Relaxed structures: amorphous Sn40Ga38Zn22 oxide

A learned potential made each cell by melting and quenching, and DFT then relaxed it at 0 K.

A cell of the glass, with its volume free (Ga14O59Sn15Zn8), relaxed in r2SCAN+rVV10:
96
Lattice="10.6197 0 0 0 10.6197 0 0 0 10.6197" pbc="T T T"
O 10.378 0.786 0.01
Zn 3.207 6.312 0.021
Zn 0.077 9.426 0.274
O 4.977 6.808 0.422
O 6.201 9.255 0.417
Ga 0.771 2.198 0.598
O 0.09 6.496 0.561
Sn 6.264 5.344 0.834
O 5.048 1.839 0.883
Ga 3.722 3.232 1.048
O 7.646 0.902 1.133
O 2.504 4.975 1.369
O 10.484 3.532 1.465
Sn 8.858 7.059 1.499
O 2.346 2.062 1.591
O 7.368 3.71 1.618
O 9.311 8.924 1.605
O 1.302 9.206 1.682
Ga 0.686 5.249 1.848
Zn 2.675 10.501 1.798
Ga 6.535 2.057 1.986
O 4.892 4.375 2.046
Sn 5.508 8.297 2.019
O 6.933 6.813 2.235
O 4.407 10.014 2.442
Ga 8.949 3.849 2.502
O 9.533 5.595 2.679
O 3.888 7.307 2.822
Sn 0.085 9.475 3.232
O 9.736 0.556 3.253
Sn 3.491 5.392 3.278
O 6.096 1.618 3.704
Zn 2.483 1.94 3.746
O 1.443 5.404 3.658
O 1.891 0.075 3.783
O 6.35 9.233 3.802
O 8.685 3.182 4.184
O 3.594 3.606 4.19
O 9.148 8.229 4.171
Ga 4.974 10.509 4.178
O 0.792 2.685 4.296
Zn 2.947 8.076 4.361
O 1.046 8.253 4.58
Sn 9.824 1.561 4.931
Sn 5.266 2.866 5.042
O 6.437 4.579 5.006
O 4.003 1.248 5.128
Sn 0.662 4.376 5.236
O 3.591 6.303 5.181
Sn 7.694 9.059 5.292
O 9.752 5.636 5.443
O 3.908 9.345 5.458
Ga 10.328 7.423 5.592
O 8.311 0.499 5.679
Ga 8.326 4.323 5.718
Zn 2.333 10.585 5.734
O 0.421 0.474 6.198
O 6.333 7.554 6.216
O 9.796 3.166 6.415
Ga 6.053 5.771 6.45
O 6.326 10.062 6.476
O 9.229 8.552 6.681
O 6.331 2.484 6.779
O 1.89 4.299 6.78
Ga 5.027 8.809 6.915
Sn 2.881 6.11 7.025
O 1.04 7.11 7.088
Ga 7.226 0.856 7.218
O 4.667 4.852 7.319
O 7.6 5.074 7.29
Sn 10.352 9.895 7.662
O 3.849 7.642 7.796
O 3.61 2.304 7.882
O 1.815 10.026 7.974
Zn 10.387 3.393 8.24
O 8.753 0.395 8.336
Sn 5.363 3.188 8.501
O 4.683 9.85 8.537
Ga 2.55 3.723 8.621
O 10.013 5.312 8.615
Zn 2.503 1.019 8.82
O 2.267 5.538 8.98
Ga 3.068 8.989 8.995
O 6.431 1.368 9.104
Ga 8.231 4.936 9.09
Sn 0.552 6.816 9.167
O 10.213 8.631 9.222
O 1.239 2.615 9.363
O 8.852 3.125 9.386
O 6.468 4.363 9.645
O 3.937 3.773 9.928
O 2.125 7.847 10.033
Sn 8.484 1.349 10.095
Sn 5.218 0.143 10.323
O 3.167 10.608 10.391
O 7.984 6.106 10.564

A cell of the glass, with its volume free (Ga14O60Sn15Zn9), relaxed in r2SCAN+rVV10:
98
Lattice="10.8227 0 0 0 10.8227 0 0 0 10.8227" pbc="T T T"
O 6.923 6.181 0.084
O 0.441 3.695 0.218
Ga 10.607 1.927 0.269
O 3.617 2.023 0.518
O 6.287 1.565 0.561
Ga 2.269 3.29 0.595
O 1.183 6.525 0.626
O 3.909 6.532 0.622
O 0.26 9.202 0.622
Ga 7.774 0.552 0.977
O 9.152 5.294 1.155
Sn 2.765 0.275 1.275
O 9.129 1.782 1.297
O 5.033 4.197 1.34
O 1.224 1.485 1.356
Zn 8.202 3.519 1.47
O 8.639 8.317 1.512
Ga 5.015 2.324 1.749
Sn 0.202 4.998 1.799
Zn 7.577 6.769 1.804
Sn 1.165 8.054 2.013
O 2.75 9.258 2.04
O 2.255 4.383 2.144
Sn 4.033 5.584 2.469
O 4.101 0.682 2.719
O 7.687 10.746 2.682
Ga 9.043 9.49 2.856
O 5.964 6.231 2.989
O 0.26 6.51 3.168
O 0.003 3.525 3.289
O 8.002 3.852 3.315
O 2.9 7.052 3.373
O 10.817 9.046 3.382
O 5.616 2.671 3.46
Zn 3.949 8.717 3.553
Zn 6.638 1.055 3.941
O 8.28 7.173 3.954
O 5.668 9.353 3.988
Zn 1.76 3.538 4.152
O 3.72 4.799 4.332
Sn 7.214 5.395 4.359
Ga 3.741 0.539 4.585
Sn 9.436 3.182 4.676
Sn 10.292 7.566 4.782
O 8.85 9.441 4.755
O 8.298 1.568 4.92
O 2.886 2.174 4.897
O 3.02 9.767 5.021
Sn 7.002 8.55 5.126
Sn 4.64 3.181 5.237
Ga 2.537 6.247 5.15
O 8.964 4.968 5.409
O 5.277 1.173 5.548
O 1.296 4.927 5.572
O 1.337 7.719 5.7
O 6.193 4.341 5.751
Ga 8.633 0.079 5.91
O 6.59 6.802 5.919
O 10.723 2.693 6.23
O 3.817 7.03 6.286
O 9.564 7.406 6.603
O 7.17 9.949 6.576
Sn 2.755 8.791 6.804
O 3.975 4.158 6.987
Zn 8.493 5.851 7.064
O 9.847 0.323 7.157
Sn 5.294 5.771 7.163
Zn 5.812 0.32 7.324
Sn 0.568 4.299 7.367
Ga 0.554 1.325 7.592
O 1.802 10.712 7.603
O 4.358 9.684 7.676
O 1.714 2.781 8.135
O 9.584 4.59 8.226
Zn 10.689 7.518 8.2
O 7.02 5.637 8.274
O 4.419 1.544 8.389
O 1.161 5.899 8.354
O 7.333 1.108 8.49
Ga 3.38 0.103 8.637
Ga 3.603 3.217 8.568
O 2.024 8.192 8.722
Ga 9.004 0.139 8.867
O 4.383 6.341 8.896
O 10.093 9.328 8.951
O 5.384 3.67 9.299
O 10.512 1.234 9.401
Ga 6.617 2.349 9.634
Zn 1.028 9.711 9.648
O 9.442 7.037 9.713
Sn 8.495 5.329 9.849
Sn 2.469 6.433 9.78
O 2.975 4.376 10.012
O 2.725 10.436 10.25
O 7.899 3.5 10.367
Sn 5.237 5.304 10.443
O 8.284 10.249 10.473
Ga 9.402 8.663 10.65

A cell of the glass, with its volume free (Ga14O59Sn15Zn8), relaxed in r2SCAN+rVV10:
96
Lattice="10.5434 0 0 0 10.5434 0 0 0 10.5434" pbc="T T T"
O 10.42 6.662 0.343
O 6.275 9.755 0.334
Sn 4.376 0.131 0.396
O 6.17 4.008 0.382
O 0.352 10.375 0.444
Sn 9.788 1.585 0.565
Zn 2.056 3.255 0.636
O 9.094 3.616 0.646
Zn 10.245 8.568 0.754
Ga 3.513 7.489 0.889
O 3.023 1.535 1.138
O 7.881 6.07 1.15
O 5.125 6.534 1.05
Ga 9.878 5.241 1.438
O 3.414 9.257 1.411
O 8.017 1.382 1.533
Ga 7.531 3.201 1.604
O 8.499 8.964 1.645
O 0.974 4.417 1.828
Zn 1.608 0.184 2.08
O 5.378 0.88 2.116
O 0.362 1.759 2.229
O 3.567 3.945 2.221
Zn 5.279 4.918 2.15
Sn 7.061 10.297 2.236
O 2.5 6.849 2.277
Sn 8.02 7.346 2.741
Sn 4.004 2.095 2.898
O 0.453 9.281 2.911
O 6.37 3.524 3.005
O 6.26 8.535 3.029
O 9.673 6.24 3.102
Sn 2.217 5.142 3.23
O 8.957 3.51 3.454
Zn 1.878 8.209 3.469
O 2.774 0.691 3.676
O 6.755 6.063 3.73
Ga 10.537 2.63 3.805
O 8.033 10.535 4.058
Sn 5.207 7.31 4.214
Ga 9.857 9.925 4.243
Ga 7.576 4.407 4.296
O 3.972 5.749 4.347
O 1.579 3.59 4.453
O 8.712 8.183 4.58
O 3.526 8.45 4.558
O 4.31 2.787 4.74
O 1.352 6.518 4.678
O 10.529 1.108 4.91
Ga 3.715 10.249 4.898
O 5.438 0.282 4.956
Sn 10.024 6.836 5.246
O 8.87 5.29 5.679
O 0.282 9.216 5.737
Zn 5.866 2.25 5.838
Sn 7.011 9.915 5.776
O 6.653 4.051 5.868
Zn 2.882 6.659 5.857
O 6.042 8.006 5.912
Sn 2.895 3.16 6.054
Ga 1.03 0.525 6.352
O 2.919 0.228 6.476
O 7.404 1.238 6.485
O 2.825 4.928 6.859
O 1.44 2.338 7.088
Sn 7.943 4.544 7.303
O 10.328 7.14 7.284
O 8.158 9.312 7.297
O 4.387 2.422 7.364
O 3.583 7.334 7.47
Ga 9.996 8.975 7.532
O 9.372 3.116 7.636
Ga 5.212 8.064 7.631
O 5.614 9.908 7.719
O 0.255 0.037 7.949
Ga 4.194 0.594 7.947
Ga 8.131 1.756 8.059
O 6.961 3.178 8.444
Ga 0.517 3.342 8.362
O 5.194 5.333 8.747
Sn 2.968 5.681 8.724
O 0.831 5.107 8.758
O 8.241 5.725 8.867
Ga 10.012 6.479 9.087
O 6.361 7.731 9.073
Sn 5.11 3.322 9.24
Sn 7.521 9.415 9.301
O 3.203 10.32 9.283
Zn 1.404 0.277 9.449
O 9.335 8.456 9.364
O 8.475 0.716 9.503
O 5.203 1.381 9.588
O 3.19 3.871 9.675
O 0.729 2.275 9.874
O 2.604 7.133 9.933
Sn 6.551 5.999 10.18
